Relaxed point defects in Ba2BiPuO6 (C2/m)

Each is one defect in a periodic cell, named by the atoms that it adds and removes. Nearby atoms may have rearranged, and its site needn't be the most stable one. Unless it was free, the lattice is the bulk crystal's, which may come from another functional.

One O vacancy (Ba12Bi6O35Pu6), relaxed in r2SCAN:
59
Lattice="-10.7187 0 0.0026 16.078 9.2875 -0.0039 -3.4559 0 -10.1908" pbc="T T T"
Bi -3.466 0.045 -10.161
Bi -8.659 3.033 -10.159
Bi -3.433 6.161 -10.143
O -6.505 2.592 -9.411
O -1.347 6.173 -9.286
O 4.108 9.037 -9.319
Ba -1.491 3.263 -8.932
Ba 3.58 6.344 -8.887
Ba 8.942 9.208 -8.9
O -3.975 4.27 -8.784
O -9.503 1.529 -8.732
O 1.224 7.807 -8.581
O 1.193 4.793 -8.532
O 6.645 7.782 -8.376
Pu -10.708 0.032 -7.632
Pu -5.311 3.074 -7.623
Pu 0.078 6.248 -7.6
O -1.365 1.487 -6.933
O 4.156 4.581 -6.935
O 9.601 7.652 -6.665
O -6.432 1.526 -6.602
O -1.097 4.746 -6.642
O 4.167 7.847 -6.569
Ba 1.848 3.095 -6.358
Ba 7.252 6.124 -6.355
Ba 12.58 9.197 -6.217
O -9.459 0.357 -5.981
O -3.868 3.164 -5.951
O 1.509 6.311 -5.92
Bi -1.806 3.102 -5.117
Bi 3.596 6.223 -5.104
Bi -7.13 0.043 -5.044
O -5.117 0.045 -4.127
O 5.826 6.46 -4.08
O 0.443 3.208 -4.049
Ba -10.756 0 -3.703
Ba -5.343 3.07 -3.703
O -2.407 4.711 -3.66
Ba 0.001 6.184 -3.717
O 2.947 7.749 -3.66
O -2.389 1.509 -3.578
O -7.685 1.634 -3.597
O 3.013 4.596 -3.498
O 8.38 7.702 -3.355
Pu 1.859 3.121 -2.525
Pu 7.169 6.232 -2.504
Pu 12.521 9.278 -2.509
O 5.975 4.748 -1.649
O -4.782 1.555 -1.481
O 0.69 1.593 -1.548
O 0.72 4.674 -1.47
Ba -1.679 3.175 -1.404
O 11.323 7.786 -1.434
Ba -7.079 0.079 -1.303
Ba 3.607 6.219 -1.314
O 5.955 7.799 -1.28
O 3.32 3.067 -0.995
O 8.527 5.985 -0.948
O 14.09 9.145 -0.944
